Relaxed structures: P4/nmm AgLaOS(102) on I-42d CuGaTe2(110)

2 cells of AgLaOS(102) on 2 of CuGaTe2(110), with [010] along [1-10]; the film is strained by +4.8% and −1.2% in the plane and −1.3% along its normal. The learned potential PET-MAD placed the film on the substrate, for up to three pairs of terminations. DFT then relaxed up to 6 Å on each side of the interface, with the rest of the substrate held and the rest of the film rigid, and the same atoms of each slab alone.

The interface (24 Ag, 22 Cu, 22 Ga, 24 La, 24 O, 24 S and 44 Te atoms), relaxed in r2SCAN+rVV10:
184
Lattice="4.9109 6.925 0 -9.7651 6.925 0 0 0 53.76" pbc="T T F"
Te -5.002 6.11 6.934
Te 2.336 6.11 6.934
Te -0.088 2.702 7.217
Te -2.515 9.627 7.217
Cu -5.235 3.822 7.908
Cu 2.103 3.822 7.908
Ga -2.907 7.133 7.878
Ga 4.431 7.133 7.878
Cu -5.907 6.836 9.229
Cu 1.431 6.836 9.229
Ga -1.241 3.525 9.414
Te -6.102 9.444 9.38
Te 1.236 9.444 9.38
Ga -3.668 10.45 9.414
Te -8.438 6.148 9.472
Te -1.1 6.148 9.472
Cu 0 0.014 11.523
Te -4.848 6.083 11.463
Te 2.49 6.083 11.463
Cu -2.427 6.939 11.523
Ga -7.308 10.366 11.527
Ga 0.03 10.366 11.527
Te -0.034 2.576 11.578
Te -2.461 9.501 11.578
Te -1.235 6.019 13.602
Te -3.662 12.944 13.602
Te -3.634 2.637 13.7
Cu -1.214 3.462 13.651
Ga -6.096 6.925 13.651
Ga 1.242 6.925 13.651
Te -6.061 9.562 13.7
Cu -3.641 10.387 13.651
Te 0.035 2.637 15.725
Te -2.392 9.562 15.725
Ga 0 0 15.773
Cu -4.883 3.463 15.773
Cu 2.455 3.463 15.773
Te -4.904 6.019 15.822
Te 2.434 6.02 15.822
Ga -2.427 6.925 15.773
Te -6.117 9.482 17.847
Te 1.221 9.482 17.847
Ga -1.214 3.462 17.896
Te -8.516 6.099 17.945
Te -1.178 6.099 17.945
Cu -6.096 6.925 17.896
Cu 1.242 6.925 17.896
Ga -3.641 10.387 17.896
Cu 0 0 20.018
Ga -4.883 3.463 20.018
Ga 2.455 3.463 20.018
Te -4.847 6.099 19.969
Te 2.491 6.099 19.969
Cu -2.427 6.925 20.018
Te -0.021 2.557 20.067
Te -2.448 9.482 20.067
Cu -1.214 3.462 22.14
Te -1.235 6.019 22.092
Ga -6.096 6.925 22.14
Ga 1.242 6.925 22.14
Cu -3.641 10.387 22.14
Te -3.662 12.944 22.092
Te -3.634 2.637 22.189
Te -6.061 9.562 22.189
Te 0.027 2.647 24.189
Te -2.376 9.533 24.179
Te -4.874 5.98 24.281
Te 2.415 6.005 24.309
Ga -2.4 6.902 24.297
Ga 4.892 6.932 24.284
Cu -7.311 10.369 24.286
Cu 0.028 10.357 24.268
Cu -6.103 6.902 26.28
Te -6.118 9.439 26.35
Ga -3.684 10.395 26.281
Ga -1.232 3.455 26.365
Te -8.509 6.085 26.433
Cu 1.256 6.918 26.397
Te 1.199 9.469 26.369
Te -1.176 6.105 26.533
Cu -2.833 7.125 28.169
Te 0.059 2.422 28.364
Te 2.557 6.048 28.39
Ga -4.901 3.612 28.485
Te -5.138 6.223 28.518
Te -2.546 9.624 28.51
Ga -7.293 10.407 28.567
Cu -4.747 13.668 28.653
O -6.675 9.864 30.254
O -4.191 13.372 30.551
Ag -1.775 6.406 30.773
Ag 0.771 9.812 30.822
S 0.415 4.87 31.124
S 2.873 8.336 31.178
La -4.795 8.56 31.236
La -2.348 12.048 31.248
La 1.092 1.722 31.413
La 3.617 5.298 31.383
S -3.943 5.36 31.835
S -1.494 8.828 31.762
O -4.347 10.821 31.934
O -6.772 7.403 31.964
Ag -1.752 3.853 32.077
Ag 0.656 7.248 32.083
O -4.44 8.317 33.506
O -2.002 11.788 33.518
Ag 0.411 4.87 33.705
Ag 2.821 8.372 33.729
S -7.142 10.234 33.846
S -4.7 13.707 33.873
La -2.586 6.992 34.24
La -0.14 10.472 34.246
La -6.368 7.091 34.341
La -3.921 10.539 34.327
S -1.797 3.845 34.829
S 0.647 7.301 34.818
Ag 0.367 2.311 35.026
Ag 2.816 5.772 35.023
O -2.124 9.27 35.043
O -4.581 5.811 35.057
Ag -7.119 10.228 36.55
Ag -4.664 13.691 36.55
O -2.242 6.753 36.553
O 0.214 10.215 36.553
S -4.982 8.687 36.883
S -2.526 12.15 36.883
La -0.415 5.458 37.224
La 2.041 8.92 37.224
La -4.189 5.531 37.347
La -1.733 8.993 37.347
S 0.382 2.305 37.683
S 2.838 5.768 37.683
O -2.357 4.232 38.019
Ag -7.235 7.705 38.006
O 0.098 7.695 38.019
Ag -4.779 11.167 38.006
O -0.058 5.204 39.526
Ag -4.936 8.679 39.523
O 2.397 8.667 39.526
Ag -2.48 12.142 39.523
S -2.798 7.139 39.856
S -0.342 10.601 39.856
La 1.769 3.909 40.197
La 4.225 7.372 40.197
La -2.005 3.982 40.32
La 0.451 7.444 40.32
S -7.199 7.682 40.656
S -4.744 11.144 40.656
O -0.174 2.684 40.991
O 2.282 6.146 40.991
Ag -5.051 6.156 40.979
Ag -2.595 9.618 40.979
O 2.163 3.631 42.495
Ag -2.695 7.084 42.49
O 4.618 7.094 42.495
Ag -0.239 10.546 42.49
S -0.548 5.553 42.821
S 1.908 9.016 42.821
La -5.76 9.25 43.088
La -3.304 12.713 43.088
La 0.211 2.414 43.28
La 2.666 5.877 43.28
S -4.979 6.093 43.608
S -2.524 9.555 43.608
Ag -2.823 4.57 43.939
O -7.697 8.022 43.899
Ag -0.368 8.033 43.939
O -5.241 11.485 43.899
O -5.376 8.981 45.425
O -2.921 12.444 45.425
Ag -0.694 5.659 45.496
Ag 1.761 9.121 45.496
S 1.7 3.963 46.035
S 4.156 7.426 46.035
La -7.319 7.757 46.137
La -4.864 11.219 46.137
La -3.587 7.712 46.152
La -1.132 11.174 46.152
Ag -0.651 3.025 46.54
Ag 1.805 6.488 46.54
S -2.791 4.546 46.591
S -0.336 8.008 46.591
O -5.531 6.489 46.837
O -3.076 9.951 46.837

The strained slab of P4/nmm AgLaOS(102) alone (24 Ag, 24 La, 24 O and 24 S atoms), relaxed in r2SCAN+rVV10:
96
Lattice="4.9109 6.925 0 -9.7651 6.925 0 0 0 30.24" pbc="T T F"
O -6.61 9.823 7.019
O -4.156 13.282 7.019
S 0.413 4.841 7.301
S 2.877 8.311 7.303
Ag -4.146 2.946 7.369
Ag -1.76 6.328 7.366
La 3.652 5.152 7.707
La -8.567 8.612 7.704
La -4.829 8.558 7.735
La -2.372 12.022 7.735
S -4.098 5.444 7.84
S -1.599 8.878 7.881
Ag 0.722 7.23 8.305
Ag -1.642 3.713 8.427
O -6.78 7.34 8.439
O -4.32 10.8 8.436
Ag 0.476 4.88 9.933
Ag 2.852 8.257 9.931
O -4.462 8.299 9.976
O -2.006 11.761 9.976
S -7.177 10.219 10.28
S -4.717 13.691 10.278
La -2.596 6.978 10.607
La -0.145 10.436 10.607
La -6.401 7.072 10.784
La -3.946 10.534 10.782
S -1.843 3.837 11.072
S 0.622 7.293 11.077
Ag 0.293 2.332 11.358
O -4.559 5.765 11.397
Ag 2.795 5.774 11.39
O -2.105 9.228 11.401
O -2.229 6.715 12.907
Ag -7.106 10.19 12.903
O 0.226 10.177 12.907
Ag -4.651 13.652 12.903
S -4.969 8.649 13.237
S -2.513 12.112 13.237
La -0.402 5.42 13.578
La 2.054 8.882 13.578
La -4.175 5.492 13.701
La -1.72 8.955 13.701
S 0.395 2.267 14.037
S 2.85 5.73 14.037
O -2.344 4.194 14.372
Ag -7.222 7.666 14.359
O 0.111 7.657 14.372
Ag -4.766 11.129 14.359
O -0.045 5.166 15.88
Ag -4.923 8.641 15.877
O 2.41 8.629 15.88
Ag -2.467 12.104 15.877
S -2.785 7.101 16.21
S -0.329 10.563 16.21
La 1.782 3.871 16.551
La 4.238 7.334 16.551
La -1.992 3.944 16.674
La 0.464 7.406 16.674
S -7.186 7.644 17.01
S -4.731 11.106 17.01
O -0.161 2.646 17.345
Ag -5.038 6.118 17.332
O 2.295 6.108 17.345
Ag -2.582 9.58 17.332
O 2.175 3.593 18.849
Ag -2.682 7.045 18.844
O 4.631 7.056 18.849
Ag -0.226 10.508 18.844
S -0.535 5.515 19.174
S 1.921 8.978 19.174
La -5.747 9.212 19.441
La -3.291 12.675 19.441
La 0.224 2.376 19.634
La 2.679 5.838 19.634
S -4.967 6.054 19.961
S -2.511 9.517 19.961
Ag -2.81 4.532 20.293
O -7.684 7.984 20.252
Ag -0.355 7.994 20.293
O -5.228 11.447 20.252
Ag -0.681 5.62 21.85
O -5.363 8.943 21.778
Ag 1.774 9.083 21.85
O -2.908 12.406 21.778
S 1.713 3.925 22.388
S 4.169 7.387 22.388
La -7.306 7.718 22.491
La -3.574 7.673 22.505
La -1.119 11.136 22.505
La -4.851 11.181 22.491
Ag -0.638 2.987 22.893
S -2.778 4.508 22.945
Ag 1.818 6.45 22.893
S -0.323 7.97 22.945
O -5.518 6.45 23.191
O -3.063 9.913 23.191
